Relaxed structures: Pa-3 ZnSe2(100) on F-43m CdSe(100)

1 cell of ZnSe2(100) on 2 of CdSe(100), with [001] along [001]; the film is strained by −2.7% and −2.7% in the plane and +3.1% along its normal. The learned potential PET-MAD placed the film on the substrate, for up to three pairs of terminations. DFT then relaxed up to 6 Å on each side of the interface, with the rest of the substrate held and the rest of the film rigid, and the same atoms of each slab alone.

The interface (16 Cd, 48 Se and 16 Zn atoms), relaxed in r2SCAN+rVV10:
80
Lattice="4.3211 4.3211 0 -4.3211 4.3211 0 0 0 61.44" pbc="T T F"
Cd 4.313 4.314 6.704
Se -1.885 4.318 6.821
Se 1.869 4.32 6.822
Cd 2.156 2.158 8.378
Cd 2.156 6.48 8.381
Se -0.004 2.148 9.929
Se -0.006 6.495 9.929
Cd 0 0 11.445
Cd 0 4.321 11.445
Se -2.16 4.321 12.973
Se 2.16 4.321 12.973
Cd -2.161 2.161 14.501
Cd 2.161 2.161 14.501
Se 0 2.161 16.029
Se 0 6.482 16.029
Cd 0 0 17.556
Cd 0 4.321 17.556
Se -2.16 4.321 19.084
Se 2.16 4.321 19.084
Cd -2.161 2.161 20.612
Cd 2.161 2.161 20.612
Se 0 2.161 22.14
Se 0 6.482 22.14
Cd 0 0 23.667
Cd 0 4.321 23.667
Se -2.149 4.342 25.185
Se 2.152 4.281 25.184
Cd -2.127 2.147 26.654
Cd -2.147 6.473 26.777
Se 0.074 6.735 28.227
Se -0.034 1.877 28.271
Cd -0.026 4.307 28.819
Se 2.673 3.769 30.567
Se -2.433 4.68 30.623
Zn -0.311 1.434 31.453
Zn -0.536 6.053 31.627
Se -2.533 2.75 31.988
Se 0.799 3.728 32.042
Se -0.386 0.579 33.908
Se -1.379 5.877 33.979
Zn -2.537 3.631 34.498
Zn 1.714 3.737 34.549
Se -0.401 2.485 35.302
Se 0.558 5.869 35.325
Se 2.704 3.701 37.148
Se -2.567 4.641 37.147
Zn -0.402 1.536 37.849
Zn -0.403 5.857 37.851
Se -2.558 2.747 38.551
Se 0.81 3.69 38.553
Se -0.394 0.584 40.384
Se -1.35 5.851 40.383
Zn -2.558 3.693 41.087
Zn 1.76 3.698 41.089
Se -0.402 2.48 41.789
Se 0.544 5.862 41.788
Se 2.704 3.701 43.622
Se -2.567 4.641 43.621
Zn -0.402 1.536 44.323
Zn -0.403 5.857 44.325
Se -2.558 2.747 45.025
Se 0.81 3.69 45.027
Se -0.394 0.584 46.858
Se -1.35 5.851 46.857
Zn -2.558 3.693 47.561
Zn 1.76 3.698 47.563
Se -0.402 2.48 48.263
Se 0.544 5.862 48.262
Se 2.719 3.696 50.074
Se -2.557 4.654 50.074
Zn -0.361 1.451 50.918
Zn -0.483 5.894 50.925
Se -2.548 2.721 51.413
Se 0.787 3.704 51.414
Se -0.35 0.603 53.423
Se -1.331 5.901 53.426
Zn -2.401 3.564 53.767
Zn 1.637 3.851 53.764
Se -0.308 2.551 54.771
Se 0.617 5.942 54.772

The strained slab of Pa-3 ZnSe2(100) alone (32 Se and 16 Zn atoms), relaxed in r2SCAN+rVV10:
48
Lattice="4.3211 4.3211 0 -4.3211 4.3211 0 0 0 38.4" pbc="T T F"
Se 2.761 3.796 7.084
Se -2.454 4.69 7.084
Zn -0.219 1.378 8.122
Zn -0.551 6.031 8.123
Se -2.526 2.755 8.46
Se 0.824 3.724 8.459
Se -0.388 0.553 10.469
Se -1.379 5.864 10.47
Zn -2.519 3.6 10.96
Zn 1.669 3.735 10.957
Se -0.394 2.492 11.812
Se 0.559 5.856 11.813
Se 2.705 3.696 13.645
Se -2.566 4.636 13.643
Zn -0.401 1.53 14.346
Zn -0.402 5.852 14.347
Se -2.557 2.741 15.048
Se 0.811 3.685 15.05
Se -0.393 0.578 16.881
Se -1.349 5.846 16.88
Zn -2.557 3.687 17.584
Zn 1.761 3.693 17.585
Se -0.401 2.474 18.285
Se 0.545 5.857 18.284
Se 2.705 3.696 20.119
Se -2.566 4.636 20.117
Zn -0.401 1.53 20.82
Zn -0.402 5.852 20.821
Se -2.557 2.741 21.522
Se 0.811 3.685 21.524
Se -0.393 0.578 23.355
Se -1.349 5.846 23.354
Zn -2.557 3.687 24.058
Zn 1.761 3.693 24.059
Se -0.401 2.474 24.759
Se 0.545 5.857 24.758
Se 2.72 3.69 26.571
Se -2.556 4.648 26.57
Zn -0.36 1.445 27.415
Zn -0.482 5.889 27.421
Se -2.547 2.715 27.909
Se 0.788 3.699 27.911
Se -0.349 0.598 29.92
Se -1.329 5.895 29.922
Zn -2.4 3.559 30.263
Zn 1.638 3.846 30.26
Se -0.307 2.546 31.267
Se 0.618 5.936 31.269

The interface (16 Cd, 48 Se and 16 Zn atoms), relaxed in r2SCAN+rVV10:
80
Lattice="4.3211 4.3211 0 -4.3211 4.3211 0 0 0 64" pbc="T T F"
Se 2.143 4.314 6.89
Cd 2.156 2.676 8.774
Cd 2.163 5.965 8.763
Se -0.008 2.163 10.227
Se -0.001 6.483 10.22
Cd -4.298 4.322 11.767
Cd -0.021 4.327 11.77
Se -2.16 4.321 13.288
Se 2.16 4.321 13.288
Cd -2.161 2.161 14.816
Cd 2.161 2.161 14.816
Se 0 2.161 16.343
Se 0 6.482 16.343
Cd 0 0 17.871
Cd 0 4.321 17.871
Se -2.16 4.321 19.399
Se 2.16 4.321 19.399
Cd -2.161 2.161 20.927
Cd 2.161 2.161 20.927
Se 0 2.161 22.454
Se 0 6.482 22.454
Cd 0 0 23.982
Cd 0 4.321 23.982
Se -2.16 4.321 25.51
Se 2.16 4.321 25.51
Cd -2.134 6.48 26.973
Cd 2.152 6.484 27.093
Se 0.086 2.192 28.528
Se -0.076 6.487 28.582
Cd 0.014 4.309 30.135
Cd 4.257 4.372 30.087
Se -2.218 3.41 31.483
Se 2.175 5.27 31.535
Se 0.727 2.66 33.008
Zn -1.379 4.023 33.989
Zn 2.775 3.513 34.114
Se -0.023 5.997 34.158
Se 0.565 0.709 34.35
Se -1.558 2.855 36.225
Se 1.794 3.85 36.348
Zn 0.421 6.058 36.594
Zn 0.637 1.601 36.87
Se -1.531 4.765 37.615
Se 3.743 3.808 37.672
Se 0.608 2.6 39.493
Se 1.557 5.981 39.495
Zn -1.548 3.816 40.196
Zn 2.771 3.816 40.197
Se 0.616 0.705 40.898
Se -0.337 5.97 40.9
Se -1.541 2.863 42.731
Se 1.824 3.81 42.73
Zn 0.616 1.651 43.434
Zn 0.613 5.978 43.435
Se 3.718 3.821 44.134
Se -1.549 4.76 44.135
Se 0.608 2.6 45.967
Se 1.557 5.981 45.969
Zn -1.548 3.816 46.669
Zn 2.771 3.816 46.671
Se 0.616 0.705 47.372
Se -0.337 5.97 47.374
Se -1.541 2.863 49.205
Se 1.824 3.81 49.204
Zn 0.616 1.651 49.908
Zn 0.613 5.978 49.909
Se 3.718 3.821 50.608
Se -1.549 4.76 50.609
Se 0.618 2.612 52.42
Se 1.572 5.975 52.421
Zn -1.508 3.731 53.264
Zn 2.692 3.853 53.271
Se 0.626 0.68 53.759
Se -0.36 5.984 53.761
Se -1.497 2.883 55.77
Se 1.844 3.86 55.772
Zn 0.773 1.523 56.113
Zn 0.49 6.131 56.11
Se 3.791 3.901 57.119
Se -1.455 4.831 57.117
